Relaxed structures from a DFT study of the aqueous cleavage of the Ga-P bond of Ga(OH)2(H2O)-PH2 (a cluster model of GaP) by HCl; 3 further explicit waters, its parts already together

They can include metastable forms and fragments. Learned potentials proposed many of the starting structures.

The reactants' complex (1 Cl, 1 Ga, 13 H, 6 O and 1 P atoms, singlet), relaxed in B3LYP-D4 in a continuum of water:
22
pbc="F F F"
O -1.068 -0.335 -1.434
Ga 0.812 0.25 -1.26
O 0.8 1.639 -0.046
O 1.379 -1.256 -0.128
P 1.837 0.201 -3.34
Cl -0.504 -3.323 -1.321
O -0.657 1.236 2.11
O 0.929 -0.949 2.411
O -2.658 0.395 0.488
H -1.086 -1.334 -1.464
H 0.888 2.505 -0.472
H 0.885 -2.075 -0.418
H 1.2 -1.147 0.87
H 1.162 1.372 -3.784
H 2.986 0.906 -2.885
H -1.694 -0.056 -0.68
H -0.698 1.983 2.726
H -0.101 1.531 1.331
H 0.308 -0.179 2.458
H 0.439 -1.702 2.776
H -2.04 0.709 1.196
H -3.12 -0.369 0.867

The products' complex (1 Cl, 1 Ga, 13 H, 6 O and 1 P atoms, singlet), relaxed in B3LYP-D4 in a continuum of water:
22
pbc="F F F"
O 0.567 -1.407 -0.829
Ga -1.245 -1.063 -0.585
O -1.953 -1.737 0.994
O -1.417 0.79 -0.369
P 0.843 1.76 -2.729
Cl -2.409 -1.765 -2.353
O -1.072 -0.443 3.146
O 0.006 1.328 1.616
O 2.1 0.148 0.685
H 0.769 -2.354 -0.859
H -1.406 -1.014 2.393
H -1.029 1.261 -1.131
H -0.625 1.183 0.773
H 2.052 1.739 -1.987
H 1.185 0.665 -3.563
H 1.263 2.761 -3.643
H -0.428 -0.989 3.622
H -0.365 0.673 2.31
H -1.943 -2.706 1.026
H 0.899 0.932 1.308
H 2.611 0.717 0.089
H 1.595 -0.477 0.086

An intermediate (1 Cl, 1 Ga, 13 H, 6 O and 1 P atoms, singlet), relaxed in B3LYP-D4 in a continuum of water:
22
pbc="F F F"
O -0.34 1.038 -1.026
Ga -0.499 1.319 0.906
O -0.278 -0.447 1.515
O 2.076 0.208 -1.585
P 1.005 2.904 1.72
Cl -2.674 1.842 1.096
O -1.963 -0.781 -1.955
O 2.096 -1.382 0.606
O -1.94 -2.205 0.337
H 0.594 0.758 -1.294
H -0.309 -0.498 2.483
H 2.189 -0.396 -0.803
H 2.739 0.906 -1.472
H 0.663 3.872 0.737
H 2.094 2.372 0.975
H -0.982 0.356 -1.415
H -2.858 -0.439 -2.106
H -2.034 -1.371 -1.156
H 1.22 -1.094 0.978
H 1.984 -2.319 0.385
H -1.466 -3.046 0.255
H -1.316 -1.597 0.82

An intermediate (1 Cl, 1 Ga, 13 H, 6 O and 1 P atoms, singlet), relaxed in B3LYP-D4 in a continuum of water:
22
pbc="F F F"
O 0.353 -1.617 -0.591
Ga -0.651 -0.153 -1.162
O -2.289 -0.842 -0.072
O -0.718 1.468 -0.247
P 1.422 0.944 -2.4
Cl -1.74 -0.361 -3.117
O 0.995 -1.001 1.993
O 1.366 1.708 1.454
O -1.656 -0.803 2.476
H 1.153 -1.75 -1.12
H -2.099 -0.875 0.921
H -1.53 1.552 0.277
H 0.613 1.67 0.804
H 2.52 1.4 -1.64
H 2.106 0.2 -3.384
H 1.141 2.111 -3.14
H 0.837 -1.297 1.06
H 1.237 -0.051 1.89
H -2.581 -1.733 -0.323
H 2.15 1.894 0.917
H -0.667 -0.904 2.409
H -1.962 -1.562 2.997
